Relaxed surfaces of Pd5Cu4La9O18 (P4/mmm)

Miller indices refer to the conventional cell with roughly a = 4.1 Å, c = 30.9 Å. A slab's termination, or an adsorbate's site, needn't be the most stable one. Unless it was free, the lattice is the bulk crystal's, which may come from another functional.

A (001) slab (8 Cu, 18 La, 36 O and 10 Pd atoms), relaxed in r2SCAN with the first 50 atoms held:
72
Lattice="5.8194 0 0 0 5.8194 0 0 0 45.3326" pbc="T T F"
La 2.91 0 12.749
La 0 2.91 12.749
Pd 0 0 14.341
Pd 2.91 2.91 14.341
O 1.455 1.455 14.415
O 4.365 1.455 14.415
O 1.455 4.365 14.415
O 4.365 4.365 14.415
La 2.91 0 16.078
La 0 2.91 16.078
Cu 0 0 17.746
O 1.455 1.455 17.702
O 4.365 1.455 17.702
Cu 2.91 2.91 17.746
O 1.455 4.365 17.702
O 4.365 4.365 17.702
La 2.91 0 19.337
La 0 2.91 19.337
Pd 0 0 20.876
Pd 2.91 2.91 20.876
O 1.455 1.455 21.029
O 4.365 1.455 21.029
O 1.455 4.365 21.029
O 4.365 4.365 21.029
La 2.91 0 22.666
La 0 2.91 22.666
O 1.455 1.455 24.303
O 4.365 1.455 24.303
O 1.455 4.365 24.303
O 4.365 4.365 24.303
Pd 0 0 24.457
Pd 2.91 2.91 24.457
La 2.91 0 25.996
La 0 2.91 25.996
Cu 0 0 27.586
O 1.455 1.455 27.63
O 4.365 1.455 27.63
Cu 2.91 2.91 27.586
O 1.455 4.365 27.63
O 4.365 4.365 27.63
La 2.91 0 29.255
La 0 2.91 29.255
O 1.455 1.455 30.917
O 4.365 1.455 30.917
O 1.455 4.365 30.917
O 4.365 4.365 30.917
Pd 0 0 30.992
Pd 2.91 2.91 30.992
La 2.91 0 32.583
La 0 2.91 32.583
Pd 0 0 8.306
O 4.369 1.451 8.353
O 1.451 4.369 8.353
La 2.91 0 9.361
La 0 2.91 9.361
Cu 0 0 11.045
O 1.478 1.478 11.062
O 4.342 4.342 11.062
Cu 2.91 2.91 11.288
O 4.348 1.471 11.384
O 1.471 4.348 11.384
O 1.438 1.438 33.948
O 4.381 4.381 33.948
Cu 0 0 34.045
O 4.387 1.432 34.27
Cu 2.91 2.91 34.288
O 1.432 4.387 34.27
La 2.91 0 35.971
La 0 2.91 35.971
O 1.459 1.459 36.98
Pd 2.91 2.91 37.027
O 4.361 4.361 36.98

A (001) slab (4 Cu, 9 La, 18 O and 5 Pd atoms), relaxed in r2SCAN with the first 24 atoms held:
36
Lattice="4.1149 0 0 0 4.1149 0 0 0 43.6699" pbc="T T F"
La 2.057 2.057 12.751
Pd 0 0 14.415
O 2.057 0 14.415
O 0 2.057 14.415
La 2.057 2.057 16.079
Cu 0 0 17.722
O 2.057 0 17.708
O 0 2.057 17.708
La 2.057 2.057 19.344
Pd 0 0 20.936
O 2.057 0 21.01
O 0 2.057 21.01
La 2.057 2.057 22.673
Cu 0 0 24.342
O 2.057 0 24.297
O 0 2.057 24.297
La 2.057 2.057 25.932
Pd 0 0 27.471
O 2.057 0 27.624
O 0 2.057 27.624
La 2.057 2.057 29.262
O 2.057 0 30.899
O 0 2.057 30.899
Pd 0 0 31.052
Pd 0 0 7.828
O 2.057 0 8.126
O 0 2.057 8.126
La 2.057 2.057 9.276
Cu 0 0 11.274
O 2.057 0 11.316
O 0 2.057 11.316
La 2.057 2.057 32.569
Cu 0 0 33.792
O 2.057 0 34.555
O 0 2.057 34.555
La 2.057 2.057 35.739
